Relaxed crystal structures

K2PtP2 (Cmcm), relaxed in r2SCAN:
{"group": "Cmcm", "cell": {"a": 10.145, "b": 9.119, "c": 5.603}, "sites": [["K", "8g", 0.209, 0.5992, 0.25], ["Pt", "4c", 0, 0.9425, 0.25], ["P", "8f", 0, 0.2233, 0.0587]]}

CsRbPtP2 (Cmcm), relaxed in r2SCAN:
{"group": "Cmcm", "cell": {"a": 6.525, "b": 15.373, "c": 6.196}, "sites": [["Rb", "4c", 0, 0.4289, 0.25], ["Cs", "4c", 0, 0.7896, 0.25], ["Pt", "4a", 0, 0, 0], ["P", "8g", 0.1668, 0.0969, 0.25]]}

CsKPtP2 (Cmcm), relaxed in r2SCAN:
{"group": "Cmcm", "cell": {"a": 6.846, "b": 13.296, "c": 6.274}, "sites": [["Cs", "4c", 0, 0.403, 0.25], ["K", "4c", 0, 0.7884, 0.25], ["Pt", "4a", 0, 0, 0], ["P", "8g", 0.1593, 0.1096, 0.25]]}

CsKPtP2 (Cmcm), relaxed in r2SCANh:
{"group": "Cmcm", "cell": {"a": 6.839, "b": 13.236, "c": 6.303}, "sites": [["Cs", "4c", 0, 0.4028, 0.25], ["K", "4c", 0, 0.7884, 0.25], ["Pt", "4a", 0, 0, 0], ["P", "8g", 0.1589, 0.1088, 0.25]]}

CsKPtP2 (Pmma), relaxed in r2SCAN:
{"group": "Pmma", "cell": {"a": 6.186, "b": 6.854, "c": 7.378}, "sites": [["Pt", "2a", 0, 0, 0], ["P", "4k", 0.25, 0.1601, 0.2005], ["K", "2e", 0.25, 0, 0.624], ["Cs", "2f", 0.25, 0.5, 0.8195]]}

CsKPtP2 (Pc), relaxed in r2SCAN:
{"group": "Pc", "cell": {"a": 10.746, "b": 5.834, "c": 5.917, "beta": 88.28}, "sites": [["Pt", "2a", 0, 0.7498, 0], ["P", "2a", 0.0308, 0.1283, 0.1256], ["P", "2a", 0.9678, 0.3725, 0.8745], ["Cs", "2a", 0.2803, 0.26, 0.7613], ["K", "2a", 0.7423, 0.2473, 0.2356]]}
